Relaxed structures: I41md NbAs(001) on I-42m Cu2HgGeS4(001)

5 cells of NbAs(001) on 2 of Cu2HgGeS4(001), with [2-10] along [110]; the film is strained by +0.6% and +0.6% in the plane and −0.4% along its normal. The learned potential PET-MAD placed the film on the substrate, for up to three pairs of terminations. DFT then relaxed up to 6 Å on each side of the interface, with the rest of the substrate held and the rest of the film rigid, and the same atoms of each slab alone.

The interface (20 As, 20 Cu, 10 Ge, 10 Hg, 20 Nb and 40 S atoms), relaxed in r2SCAN+rVV10:
120
Lattice="5.4911 5.4911 0 -5.4911 5.4911 0 0 0 50.4" pbc="T T F"
Cu 0.001 2.759 7.308
Cu 0.001 8.25 7.308
S -3.825 4.066 7.439
S 1.667 4.066 7.439
S -1.653 6.927 7.439
S 3.838 6.927 7.439
Hg -0.002 5.491 8.775
Hg 5.489 5.491 8.775
Ge -2.745 2.746 8.903
Ge 2.746 2.746 8.903
S 1.494 1.497 10.296
S -1.488 3.991 10.297
S 1.494 6.988 10.296
S -1.488 9.482 10.297
Cu 0.002 2.743 11.483
Cu -2.743 5.487 11.471
Cu 2.748 5.487 11.471
Cu 0.002 8.234 11.483
S -1.236 1.236 12.672
S -4.255 4.255 12.672
S 1.236 4.255 12.672
S -1.236 6.727 12.672
Ge 0 0 14.087
Hg -2.746 2.746 14.087
Hg 2.746 2.746 14.087
Ge 0 5.491 14.087
S 1.236 1.236 15.502
S -1.236 4.255 15.502
S 4.255 4.255 15.502
S 1.236 6.727 15.502
Cu 0 2.746 16.697
Cu -2.746 5.491 16.697
Cu 2.746 5.491 16.697
Cu 0 8.237 16.697
S -1.51 1.51 17.892
S -3.981 3.981 17.892
S 1.51 3.981 17.892
S -1.51 7.001 17.892
Hg 0 0 19.307
Ge -2.746 2.746 19.307
Ge 2.746 2.746 19.307
Hg 0 5.491 19.307
S 1.51 1.51 20.722
S -1.51 3.981 20.722
S 3.981 3.981 20.722
S 1.51 7.001 20.722
Cu 0 2.746 21.917
Cu -2.746 5.491 21.917
Cu 2.746 5.491 21.917
Cu 0 8.237 21.917
S -1.236 1.236 23.112
S -4.256 4.256 23.112
S 1.236 4.255 23.112
S -1.236 6.727 23.112
Ge 0 0 24.527
Hg -2.746 2.746 24.527
Hg 2.746 2.746 24.527
Ge 0 5.491 24.527
S 1.236 1.236 25.942
S -1.236 4.255 25.942
S 4.256 4.256 25.942
S 1.236 6.727 25.942
Cu 2.862 5.624 27.099
Cu 0.058 8.286 27.108
Cu -0.017 2.713 27.222
Cu -2.797 5.444 27.17
S 1.55 4.098 28.167
S -1.525 7.056 28.207
S 1.479 9.463 28.397
S -1.406 1.419 28.474
Hg 0.015 5.629 29.547
Ge 2.43 2.568 29.557
Ge -2.427 3 29.846
Hg -5.332 5.458 30.187
S 1.576 6.997 31.17
S 0.06 3.527 31.395
Cu 1.412 1.783 31.531
S -1.669 9.185 31.555
S -2.296 5.916 31.75
Cu 0.525 8.829 31.935
Nb 4.664 5.329 33.38
Nb 1.393 6.55 33.534
Nb -1.926 7.589 33.481
Nb 0.264 3.213 33.608
Nb -2.942 4.34 33.59
As -1.903 2.067 34.408
As 2.476 4.342 34.45
As -0.749 5.439 34.503
As -4.14 6.483 34.47
As 0.297 8.717 34.476
Nb 1.946 2.669 36.429
Nb -1.354 3.759 36.42
Nb -4.641 4.861 36.421
Nb 3.04 5.967 36.407
Nb -0.254 7.077 36.454
As -0.255 1.571 37.383
As 0.846 4.864 37.39
As -2.451 5.962 37.392
As 1.949 8.156 37.385
As -1.353 9.271 37.39
Nb -1.899 2.125 39.343
Nb 2.494 4.322 39.343
Nb -0.8 5.42 39.343
Nb -4.095 6.518 39.343
Nb 0.298 8.715 39.343
As 0.299 3.223 40.308
As -2.996 4.322 40.308
As 4.692 5.42 40.308
As 1.397 6.518 40.308
As -1.897 7.616 40.308
Nb -0.248 1.577 42.305
Nb 0.85 4.872 42.305
Nb -2.444 5.97 42.305
Nb 1.949 8.166 42.305
Nb -1.346 9.264 42.305
As 1.95 2.673 43.22
As -1.345 3.772 43.22
As -4.64 4.87 43.22
As 3.048 5.968 43.22
As -0.247 7.066 43.22

The strained slab of I41md NbAs(001) alone (20 As and 20 Nb atoms), relaxed in r2SCAN+rVV10:
40
Lattice="5.4911 5.4911 0 -5.4911 5.4911 0 0 0 22.4" pbc="T T F"
Nb 0.334 3.287 6.471
Nb -2.962 4.384 6.472
Nb 4.726 5.484 6.469
Nb 1.431 6.582 6.474
Nb -1.864 7.679 6.472
As -1.863 2.188 6.978
As 2.53 4.385 6.977
As -0.765 5.483 6.977
As -4.06 6.581 6.977
As 0.332 8.778 6.977
Nb 1.988 2.735 9.035
Nb -1.307 3.833 9.035
Nb -4.601 4.931 9.035
Nb 3.086 6.029 9.035
Nb -0.208 7.128 9.035
As -0.209 1.636 10.016
As 0.889 4.931 10.016
As -2.405 6.029 10.016
As 1.987 8.226 10.016
As -1.307 9.324 10.016
Nb -1.856 2.186 11.981
Nb 2.537 4.382 11.981
Nb -0.758 5.481 11.981
Nb -4.053 6.579 11.981
Nb 0.341 8.775 11.981
As 0.342 3.284 12.946
As -2.953 4.382 12.946
As 4.735 5.48 12.946
As 1.44 6.578 12.946
As -1.855 7.677 12.946
Nb -0.205 1.637 14.943
Nb 0.893 4.932 14.943
Nb -2.401 6.03 14.943
Nb 1.991 8.227 14.943
Nb -1.303 9.325 14.943
As 1.992 2.734 15.858
As -1.303 3.832 15.858
As -4.597 4.93 15.858
As 3.09 6.028 15.858
As -0.204 7.127 15.858
